Relaxed structures from a DFT study of HfCp(NMe2)3 adsorbed on Ru(0001), with a quarter layer of O in hcp hollows (2×2)

They can include metastable forms and reference structures, such as a clean host or a free molecule. Learned potentials proposed many of the starting structures, and made any amorphous part.

A slab (C11H23HfN3O4Ru64), relaxed in r2SCAN+rVV10 with the first 32 atoms held:
106
Lattice="10.788 0 0 -5.394 9.3427 0 0 0 31" pbc="T T F"
Ru 0 1.557 5
Ru 2.697 1.557 5
Ru 5.394 1.557 5
Ru 8.091 1.557 5
Ru -1.349 3.893 5
Ru 1.349 3.893 5
Ru 4.045 3.893 5
Ru 6.743 3.893 5
Ru -2.697 6.229 5
Ru 0 6.229 5
Ru 2.697 6.229 5
Ru 5.394 6.229 5
Ru -4.045 8.564 5
Ru -1.349 8.564 5
Ru 1.349 8.564 5
Ru 4.045 8.564 5
Ru 1.349 0.779 7.126
Ru 4.045 0.779 7.126
Ru 6.743 0.779 7.126
Ru 9.44 0.779 7.126
Ru 0 3.114 7.126
Ru 2.697 3.114 7.126
Ru 5.394 3.114 7.126
Ru 8.091 3.114 7.126
Ru -1.349 5.45 7.126
Ru 1.349 5.45 7.126
Ru 4.045 5.45 7.126
Ru 6.743 5.45 7.126
Ru -2.697 7.786 7.126
Ru 0 7.786 7.126
Ru 2.697 7.786 7.126
Ru 5.394 7.786 7.126
Ru 0.001 1.554 9.217
Ru 5.408 1.556 9.219
Ru 1.323 3.905 9.247
Ru 4.083 3.894 9.25
Ru -2.692 6.224 9.21
Ru 2.696 6.233 9.231
Ru 2.703 1.523 9.264
Ru 8.087 1.522 9.253
Ru -1.32 3.907 9.26
Ru 6.712 3.911 9.263
Ru 0.01 6.206 9.273
Ru 5.399 6.207 9.262
Ru -4.017 8.572 9.273
Ru -1.363 8.575 9.278
Ru 1.381 8.554 9.286
Ru 4.006 8.569 9.261
Ru 8.087 3.124 11.248
Ru 1.448 0.726 11.343
Ru 6.823 0.755 11.344
Ru 9.377 0.78 11.307
Ru 2.693 3.118 11.263
Ru -0.008 3.218 11.344
Ru -1.279 5.398 11.346
Ru 4.126 5.391 11.322
Ru 0.021 7.776 11.316
Ru 5.384 7.794 11.284
Ru -2.698 7.875 11.35
Ru 3.977 0.739 11.35
Ru 5.401 3.206 11.36
Ru 1.263 5.389 11.353
Ru 6.66 5.406 11.354
Ru 2.722 7.92 11.618
O 0.039 1.569 12.473
O 5.392 1.558 12.51
O -2.705 6.224 12.489
O 2.709 6.066 12.626
H 2.446 3 13.171
H 5.298 8.423 13.204
H -0.8 8.149 13.316
H 4.755 6.792 13.818
N 3.21 8.261 13.768
H 7.529 0.738 13.877
H 9.283 0.938 13.877
H 3.621 4.184 13.916
C 4.611 7.866 13.918
C 2.715 3.614 14.117
C 8.463 0.305 14.232
C -0.362 7.732 14.232
H -1.2 5.682 14.292
H 0.422 2.666 14.411
N 1.612 4.399 14.545
Hf 1.853 6.505 14.561
H 2.962 2.79 14.803
C -0.656 6.468 14.792
H 5.022 8.17 14.888
H 6.05 0.168 15.087
C 0.591 3.513 15.084
H -0.361 4.019 15.22
C 0.344 8.487 15.203
H 8.47 0.364 15.329
H 0.902 3.103 16.058
C -0.13 6.444 16.103
N 3.165 6.272 16.153
H 3.021 4.184 16.448
C 0.473 7.696 16.359
H 3.442 8.347 16.467
H -0.164 5.612 16.791
C 3.658 7.389 16.934
C 3.373 5.077 16.952
H 4.746 7.327 17.085
H 4.441 4.946 17.182
H 0.969 7.984 17.274
H 2.85 5.149 17.92
H 3.203 7.405 17.938

A slab (C11H23HfN3O4Ru64), relaxed in r2SCAN+rVV10 with the first 32 atoms held:
106
Lattice="10.788 0 0 -5.394 9.3427 0 0 0 31" pbc="T T F"
Ru 0 1.557 5
Ru 2.697 1.557 5
Ru 5.394 1.557 5
Ru 8.091 1.557 5
Ru -1.349 3.893 5
Ru 1.349 3.893 5
Ru 4.045 3.893 5
Ru 6.743 3.893 5
Ru -2.697 6.229 5
Ru 0 6.229 5
Ru 2.697 6.229 5
Ru 5.394 6.229 5
Ru -4.045 8.564 5
Ru -1.349 8.564 5
Ru 1.349 8.564 5
Ru 4.045 8.564 5
Ru 1.349 0.779 7.126
Ru 4.045 0.779 7.126
Ru 6.743 0.779 7.126
Ru 9.44 0.779 7.126
Ru 0 3.114 7.126
Ru 2.697 3.114 7.126
Ru 5.394 3.114 7.126
Ru 8.091 3.114 7.126
Ru -1.349 5.45 7.126
Ru 1.349 5.45 7.126
Ru 4.045 5.45 7.126
Ru 6.743 5.45 7.126
Ru -2.697 7.786 7.126
Ru 0 7.786 7.126
Ru 2.697 7.786 7.126
Ru 5.394 7.786 7.126
Ru 0.006 1.553 9.214
Ru 5.402 1.552 9.214
Ru -2.69 6.224 9.213
Ru 2.705 6.226 9.214
Ru 2.701 1.527 9.272
Ru 8.096 1.525 9.279
Ru -1.316 3.905 9.268
Ru 1.325 3.908 9.268
Ru 4.075 3.902 9.272
Ru 6.717 3.907 9.267
Ru 0.006 6.198 9.27
Ru 5.399 6.194 9.268
Ru -4.016 8.576 9.27
Ru -1.376 8.581 9.266
Ru 1.379 8.576 9.279
Ru 4.018 8.58 9.275
Ru 2.697 3.115 11.264
Ru 8.089 3.119 11.284
Ru -0.003 7.783 11.284
Ru 5.398 7.786 11.282
Ru -2.696 7.873 11.35
Ru 1.434 0.741 11.361
Ru 3.967 0.742 11.356
Ru 6.825 0.729 11.364
Ru 9.365 0.737 11.361
Ru 0.009 3.201 11.355
Ru 5.384 3.197 11.36
Ru -1.263 5.402 11.352
Ru 1.282 5.399 11.359
Ru 4.125 5.395 11.357
Ru 6.667 5.405 11.35
Ru 2.7 7.872 11.361
O 5.398 1.542 12.511
O -0.001 1.562 12.51
O -2.69 6.224 12.507
O 2.715 6.228 12.509
H 7.73 3.114 13.222
H 0.163 7.479 13.228
H 5.586 8.102 13.21
H -1.579 3.817 14.004
H 5.406 6.499 14.041
H -1.153 8.419 14.045
H 1.821 0.397 14.193
C 8.205 3.448 14.216
H 0.869 5.361 14.223
C 5.626 7.552 14.221
C -0.342 7.716 14.235
H 5.543 3.561 14.263
H 8.269 2.495 14.763
N 7.377 4.415 14.843
N -0.779 6.512 14.849
N -3.9 7.759 14.833
H 4.787 8.02 14.76
H 0.47 8.224 14.779
C 0.33 5.628 15.145
C -3.656 9.157 15.123
C 6.074 3.875 15.174
Hf -2.705 6.228 15.523
H -0.018 4.696 15.596
H 0.925 0.259 15.718
H 5.453 4.624 15.67
H -2.719 9.285 15.673
H 6.149 2.995 15.832
H 1.057 6.093 15.829
H 5.806 5.787 17.739
H 7.772 3.956 17.759
C -2.886 5.028 17.772
H -0.673 5.264 17.792
C -1.653 5.715 17.778
C 6.866 5.99 17.751
C -1.926 7.108 17.776
C -3.325 7.275 17.766
H -1.187 7.896 17.773
H -3.854 8.215 17.751

A slab (C11H23HfN3O4Ru64), relaxed in r2SCAN+rVV10 with the first 32 atoms held:
106
Lattice="10.788 0 0 -5.394 9.3427 0 0 0 31" pbc="T T F"
Ru 0 1.557 5
Ru 2.697 1.557 5
Ru 5.394 1.557 5
Ru 8.091 1.557 5
Ru -1.349 3.893 5
Ru 1.349 3.893 5
Ru 4.045 3.893 5
Ru 6.743 3.893 5
Ru -2.697 6.229 5
Ru 0 6.229 5
Ru 2.697 6.229 5
Ru 5.394 6.229 5
Ru -4.045 8.564 5
Ru -1.349 8.564 5
Ru 1.349 8.564 5
Ru 4.045 8.564 5
Ru 1.349 0.779 7.126
Ru 4.045 0.779 7.126
Ru 6.743 0.779 7.126
Ru 9.44 0.779 7.126
Ru 0 3.114 7.126
Ru 2.697 3.114 7.126
Ru 5.394 3.114 7.126
Ru 8.091 3.114 7.126
Ru -1.349 5.45 7.126
Ru 1.349 5.45 7.126
Ru 4.045 5.45 7.126
Ru 6.743 5.45 7.126
Ru -2.697 7.786 7.126
Ru 0 7.786 7.126
Ru 2.697 7.786 7.126
Ru 5.394 7.786 7.126
Ru 0.006 1.553 9.217
Ru 5.401 1.555 9.224
Ru -2.689 6.224 9.214
Ru 2.706 6.225 9.218
Ru 2.702 1.53 9.265
Ru 8.095 1.523 9.267
Ru -1.319 3.903 9.275
Ru 1.326 3.905 9.272
Ru 4.081 3.9 9.269
Ru 6.715 3.902 9.264
Ru 0.005 6.196 9.267
Ru 5.398 6.202 9.272
Ru -4.017 8.576 9.27
Ru -1.377 8.581 9.25
Ru 1.38 8.578 9.265
Ru 4.022 8.578 9.274
Ru 2.708 3.111 11.265
Ru 8.084 3.118 11.279
Ru 0.002 7.789 11.266
Ru 5.397 7.791 11.267
Ru -2.696 7.883 11.348
Ru 1.432 0.729 11.357
Ru 3.987 0.746 11.354
Ru 6.816 0.739 11.363
Ru 9.364 0.735 11.359
Ru 0.009 3.199 11.363
Ru 5.386 3.192 11.379
Ru -1.254 5.403 11.354
Ru 1.28 5.394 11.355
Ru 4.131 5.397 11.355
Ru 6.669 5.421 11.359
Ru 2.705 7.875 11.368
O 0.006 1.548 12.498
O -2.662 6.248 12.487
O 2.714 6.211 12.494
O 5.401 1.53 12.646
H 7.91 3.611 13.131
H 0.328 7.708 13.079
H 6.084 5.354 13.682
H 2.801 3.18 13.828
H 2.63 0.493 13.912
H 2.598 8.55 13.876
H -1.107 8.129 14.131
H 7.961 2.147 14.208
C 7.696 3.209 14.2
C -0.038 7.942 14.186
N 6.358 3.462 14.574
H 0.165 6.953 14.624
C 2.945 1.135 14.725
C 3.033 2.543 14.678
C 6.062 4.862 14.678
N 0.713 8.981 14.727
H 8.446 3.766 14.781
C 2.105 8.611 14.868
Hf 5.409 1.649 15.016
H 5.064 5.028 15.079
H 6.8 5.397 15.295
H 2.214 7.618 15.328
H 8.034 0.006 15.465
C 3.464 2.996 15.947
C 3.326 0.716 16.023
H 3.626 4.022 16.239
H -2.02 9.038 16.373
N 6.57 1.594 16.744
C 3.638 1.869 16.78
H 7.169 3.612 16.83
H 0.692 8.931 17.178
C 7.085 2.737 17.47
C 6.503 0.471 17.661
H 3.974 1.885 17.805
H 8.077 2.522 17.895
H 7.501 0.211 18.044
H 6.434 3.006 18.321
H 5.882 0.703 18.544

The free adsorbate (C11H23HfN3), relaxed in r2SCAN+rVV10:
38
C11H23HfN3
Hf -0.313 0.115 0.024
C -2.855 0.177 -0.274
C -2.581 0.121 1.111
C -1.945 1.333 1.481
C -1.823 2.131 0.322
C -2.382 1.414 -0.764
H -3.321 -0.598 -0.863
H -2.806 -0.7 1.776
H -1.606 1.593 2.473
H -1.366 3.109 0.269
H -2.442 1.747 -1.789
C 0.67 -2.175 -1.726
N -0.373 -1.747 -0.81
C -1.341 -2.805 -0.626
H 1.203 -3.057 -1.341
H 0.256 -2.449 -2.708
H 1.403 -1.383 -1.887
H -2.106 -2.521 0.097
H -1.844 -3.069 -1.57
H -0.86 -3.722 -0.254
C 1.407 0.839 2.399
N 0.899 -0.269 1.619
C 1.262 -1.538 2.208
H 1.153 1.796 1.931
H 1.003 0.849 3.424
H 2.504 0.8 2.484
H 0.853 -1.654 3.224
H 0.89 -2.36 1.595
H 2.355 -1.642 2.292
C 0.681 2.384 -2.02
N 0.932 1.282 -1.116
C 2.364 1.031 -1.052
H -0.379 2.619 -2.08
H 1.213 3.293 -1.699
H 1.031 2.155 -3.038
H 2.911 1.929 -0.728
H 2.766 0.747 -2.036
H 2.591 0.228 -0.348

A slab (C11H23HfN3O4Ru64), relaxed in rev-vdW-DF2 with the first 32 atoms held:
106
Lattice="10.8452 0 0 -5.4226 9.3922 0 0 0 31.1643" pbc="T T F"
Ru 0 1.565 5.027
Ru 2.711 1.565 5.027
Ru 5.423 1.565 5.027
Ru 8.134 1.565 5.027
Ru -1.356 3.914 5.027
Ru 1.356 3.914 5.027
Ru 4.066 3.914 5.027
Ru 6.779 3.914 5.027
Ru -2.711 6.262 5.027
Ru 0 6.262 5.027
Ru 2.711 6.262 5.027
Ru 5.423 6.262 5.027
Ru -4.066 8.609 5.027
Ru -1.356 8.609 5.027
Ru 1.356 8.609 5.027
Ru 4.066 8.609 5.027
Ru 1.356 0.783 7.164
Ru 4.066 0.783 7.164
Ru 6.779 0.783 7.164
Ru 9.49 0.783 7.164
Ru 0 3.131 7.164
Ru 2.711 3.131 7.164
Ru 5.423 3.131 7.164
Ru 8.134 3.131 7.164
Ru -1.356 5.479 7.164
Ru 1.356 5.479 7.164
Ru 4.066 5.479 7.164
Ru 6.779 5.479 7.164
Ru -2.711 7.827 7.164
Ru 0 7.827 7.164
Ru 2.711 7.827 7.164
Ru 5.423 7.827 7.164
Ru 2.716 1.53 9.31
Ru 8.13 1.532 9.3
Ru 0.002 1.562 9.266
Ru 5.435 1.564 9.268
Ru -1.328 3.927 9.306
Ru 1.331 3.926 9.295
Ru 4.104 3.917 9.298
Ru 6.75 3.931 9.311
Ru 0.008 6.24 9.317
Ru 5.426 6.241 9.311
Ru -2.707 6.257 9.262
Ru 2.712 6.266 9.281
Ru -4.04 8.616 9.322
Ru -1.369 8.619 9.325
Ru 1.387 8.599 9.329
Ru 4.029 8.613 9.31
Ru 2.709 3.132 11.32
Ru 8.13 3.14 11.31
Ru 5.412 7.836 11.346
Ru 1.454 0.73 11.404
Ru 4.002 0.74 11.412
Ru 6.858 0.757 11.403
Ru 9.425 0.783 11.368
Ru -0.007 3.23 11.403
Ru 5.43 3.219 11.419
Ru -1.286 5.43 11.406
Ru 1.273 5.423 11.415
Ru 4.14 5.423 11.386
Ru 6.698 5.436 11.415
Ru 0.026 7.816 11.363
Ru -2.707 7.913 11.414
Ru 2.728 7.953 11.693
O 0.036 1.577 12.54
O 5.422 1.566 12.576
O -2.717 6.256 12.56
O 2.716 6.086 12.71
H 2.518 3.045 13.236
H 5.31 8.475 13.26
H -0.684 8.258 13.559
H 9.249 0.952 13.895
H 4.791 6.832 13.906
N 3.22 8.287 13.852
H 7.495 0.676 14.015
H 3.688 4.209 14.036
C 4.631 7.913 13.994
C 2.779 3.622 14.221
C 8.477 0.284 14.312
H -1.195 5.74 14.371
H 0.535 2.6 14.507
C -0.308 7.781 14.475
N 1.667 4.384 14.668
Hf 1.887 6.5 14.693
H 3.031 2.765 14.877
C -0.63 6.479 14.933
H 5.053 8.241 14.961
C 0.635 3.478 15.168
H -0.347 3.959 15.217
H 8.564 0.352 15.413
H 6.189 0.075 15.476
C 0.422 8.439 15.505
H 0.891 3.105 16.181
C -0.102 6.338 16.245
N 3.257 6.289 16.253
H 3.195 4.183 16.521
C 0.528 7.554 16.602
H 3.44 8.381 16.598
H -0.164 5.453 16.873
C 3.557 5.086 17.017
C 3.729 7.42 17.037
H 4.833 7.411 17.139
H 4.65 4.982 17.173
H 1.027 7.76 17.545
H 3.096 5.128 18.027
H 3.317 7.393 18.069

A slab (C11H23HfN3O4Ru64), relaxed in vdW-DF2 with the first 32 atoms held:
106
Lattice="11.1785 0 0 -5.5893 9.6809 0 0 0 32.1222" pbc="T T F"
Ru 0 1.613 5.181
Ru 2.795 1.613 5.181
Ru 5.589 1.613 5.181
Ru 8.384 1.613 5.181
Ru -1.398 4.034 5.181
Ru 1.398 4.034 5.181
Ru 4.191 4.034 5.181
Ru 6.987 4.034 5.181
Ru -2.795 6.455 5.181
Ru 0 6.455 5.181
Ru 2.795 6.455 5.181
Ru 5.589 6.455 5.181
Ru -4.191 8.874 5.181
Ru -1.398 8.874 5.181
Ru 1.398 8.874 5.181
Ru 4.191 8.874 5.181
Ru 1.398 0.807 7.384
Ru 4.191 0.807 7.384
Ru 6.987 0.807 7.384
Ru 9.782 0.807 7.384
Ru 0 3.227 7.384
Ru 2.795 3.227 7.384
Ru 5.589 3.227 7.384
Ru 8.384 3.227 7.384
Ru -1.398 5.647 7.384
Ru 1.398 5.647 7.384
Ru 4.191 5.647 7.384
Ru 6.987 5.647 7.384
Ru -2.795 8.068 7.384
Ru 0 8.068 7.384
Ru 2.795 8.068 7.384
Ru 5.589 8.068 7.384
Ru 0.001 1.611 9.545
Ru 5.602 1.615 9.546
Ru -2.791 6.451 9.539
Ru 2.799 1.573 9.599
Ru 8.38 1.57 9.591
Ru -1.363 4.049 9.596
Ru 1.367 4.045 9.586
Ru 4.231 4.044 9.593
Ru 6.95 4.057 9.602
Ru 0.009 6.427 9.598
Ru 5.585 6.429 9.604
Ru 2.796 6.461 9.559
Ru -4.158 8.883 9.61
Ru -1.416 8.887 9.61
Ru 1.438 8.868 9.602
Ru 4.147 8.88 9.594
Ru 8.378 3.237 11.649
Ru 9.704 0.795 11.724
Ru 2.795 3.225 11.656
Ru 0.042 8.058 11.68
Ru 5.578 8.071 11.671
Ru 1.505 0.745 11.761
Ru 4.116 0.753 11.765
Ru 7.092 0.761 11.764
Ru -0.003 3.346 11.762
Ru 5.595 3.341 11.776
Ru -1.308 5.594 11.76
Ru 1.31 5.591 11.767
Ru 4.255 5.601 11.765
Ru 6.885 5.601 11.774
Ru -2.785 8.17 11.772
Ru 2.827 8.223 12.167
O 0.024 1.622 12.884
O 5.597 1.616 12.905
O -2.793 6.443 12.898
O 2.735 6.27 13.162
H 2.749 3.236 13.725
H 5.403 8.768 13.903
H -0.51 8.42 14.168
H 9.408 0.918 14.436
N 3.31 8.507 14.403
H 4.955 7.129 14.464
H 7.682 0.568 14.61
H 3.878 4.325 14.59
C 4.759 8.19 14.596
C 2.987 3.714 14.734
C 8.681 0.226 14.874
H 0.694 2.695 14.945
H -1.119 5.894 14.865
C -0.218 7.921 15.082
N 1.855 4.457 15.232
Hf 2.028 6.595 15.287
H 3.249 2.848 15.359
C -0.567 6.598 15.467
H 5.095 8.473 15.599
C 0.81 3.506 15.672
H -0.156 3.99 15.776
H 8.797 0.29 15.963
C 0.471 8.531 16.174
H 0.824 9.547 16.206
H 1.078 3.051 16.639
C -0.091 6.395 16.797
N 3.423 6.473 16.866
H 3.65 4.36 17.014
C 0.529 7.594 17.235
H 3.379 8.561 17.314
H -0.196 5.498 17.384
C 3.92 5.263 17.548
H 5.016 5.294 17.643
C 3.78 7.63 17.708
H 4.871 7.741 17.793
H 0.983 7.753 18.2
H 3.51 5.189 18.568
H 3.39 7.508 18.731
